Relaxed surfaces of La2GaGe2 (C2/m)

Miller indices refer to the conventional cell with roughly a = 11.5 Å, b = 4.3 Å, c = 11.1 Å, beta = 112.3°. A slab's termination, or an adsorbate's site, needn't be the most stable one. Unless it was free, the lattice is the bulk crystal's, which may come from another functional.

A (20-1) slab (6 Ga, 12 Ge and 12 La atoms), relaxed in r2SCAN:
30
Lattice="4.2894 0 0 2.1447 10.4201 0 0 0 30.414" pbc="T T F"
Ge 4.29 9.056 7.798
La 4.29 0.839 8.196
La 4.29 5.527 8.157
Ga 2.145 7.761 8.182
Ge 2.145 3.165 8.612
Ge 2.144 6.399 10.518
Ga 2.145 1.845 10.708
La 4.289 8.64 10.896
La 4.289 4.09 11.094
Ge 4.289 0.59 11.269
Ge 2.145 9.852 13.475
La 2.144 6.346 13.687
La 2.145 1.769 13.831
Ga 4.289 8.575 14.01
Ge 4.29 4.04 14.232
Ge 4.289 7.367 16.182
Ga 4.289 2.831 16.404
La 2.144 9.638 16.583
La 2.145 5.06 16.727
Ge 2.145 1.555 16.939
Ge 2.145 0.396 19.145
La 4.29 7.316 19.32
La 4.289 2.766 19.518
Ga 2.145 9.561 19.706
Ge 2.146 5.007 19.896
Ge 2.144 8.242 21.802
La 2.144 0.147 22.218
Ga 2.144 3.645 22.232
La 4.289 5.88 22.257
Ge 4.289 2.351 22.616

A (112) slab (8 Ga, 16 Ge and 16 La atoms), relaxed in r2SCAN:
40
Lattice="6.1356 0 0 0.7125 13.9341 0 0 0 25.3192" pbc="T T F"
Ga 4.893 13.43 7.704
Ge 5.666 3.429 7.989
Ge 0.74 7.607 8.099
La 6.342 10.703 8.087
La 0.904 0.664 8.274
La 2.23 4.733 8.326
Ga 5.145 5.847 8.34
Ge 3.154 11.764 8.265
Ge 3.766 1.904 8.462
La 3.658 8.555 8.532
Ga 2.621 2.218 10.759
Ge 4.058 6.216 10.827
Ge 5.446 10.272 11.008
La 4.793 13.397 10.953
La 5.494 3.376 11.169
La 0.768 7.474 11.233
Ge 0.844 0.572 11.353
La 2.231 11.366 11.432
Ge 2.229 4.637 11.466
Ga 3.667 8.608 11.587
Ga 1.107 4.979 13.732
La 2.543 2.221 13.888
Ge 2.546 8.95 13.853
Ge 3.931 13.016 13.966
La 4.007 6.113 14.086
La 5.416 10.211 14.15
Ge 5.464 3.316 14.312
La 6.117 0.191 14.366
Ge 0.717 7.371 14.492
Ga 2.154 11.369 14.56
La 1.117 5.032 16.787
Ge 1.008 11.683 16.857
Ga 5.766 7.74 16.979
La 2.545 8.855 16.994
La 3.871 12.923 17.045
Ge 1.621 1.823 17.054
La 4.568 2.884 17.233
Ge 4.034 5.98 17.221
Ge 5.244 10.158 17.331
Ga 6.017 0.157 17.615

A (001) slab (4 Ga, 8 Ge and 8 La atoms), relaxed in r2SCAN:
20
Lattice="4.2894 0 0 -2.1447 5.7486 0 0 0 34.6695" pbc="T T F"
Ge 2.145 2.37 8.052
La 0 0.018 8.613
Ga 0 3.258 8.996
Ge 0 5.039 10.761
La 2.145 2.399 11.336
La 2.145 5.154 13.126
Ge 0 2.477 13.664
Ga 0 4.404 15.247
La 2.145 1.729 15.843
Ge 2.145 4.767 16.563
Ge 0 0.982 18.107
La 0 4.019 18.826
Ga 2.145 1.344 19.423
Ge 2.145 3.271 21.006
La 0 0.595 21.543
La 0 3.35 23.333
Ge 2.145 0.709 23.909
Ga 2.145 2.49 25.673
La 2.145 5.731 26.056
Ge 0 3.379 26.618

A (111) slab (6 Ga, 12 Ge and 12 La atoms), relaxed in r2SCAN:
30
Lattice="6.1356 0 0 2.2118 11.6009 0 0 0 26.3101" pbc="T T F"
La 7.341 7.809 8.025
Ge 4.468 8.814 8.444
Ga 6.232 10.535 8.36
La 3.025 11.485 9.145
Ge 5.651 2.647 9.53
Ge 3.735 1.053 9.66
La 2.277 3.742 10.271
Ga 5.143 4.905 10.408
Ge 7.024 6.559 10.702
La 3.742 7.51 11.258
La 6.274 9.65 11.454
Ga 2.607 0.769 11.983
Ge 3.056 10.608 12.093
La 5.495 1.781 12.618
Ge 4.057 4.588 12.997
Ge 2.217 2.9 13.313
La 6.914 5.706 13.692
Ge 5.43 8.481 14.217
Ga 3.667 6.718 14.327
La 2.212 9.438 14.856
La 4.744 11.578 15.052
Ge 5.386 0.928 15.608
Ga 1.131 2.582 15.902
La 3.996 3.745 16.039
Ge 2.539 6.435 16.651
Ge 6.758 4.841 16.78
La 5.461 7.603 17.165
Ge 4.017 10.275 17.866
Ga 2.253 8.553 17.951
La 7.281 11.279 18.286
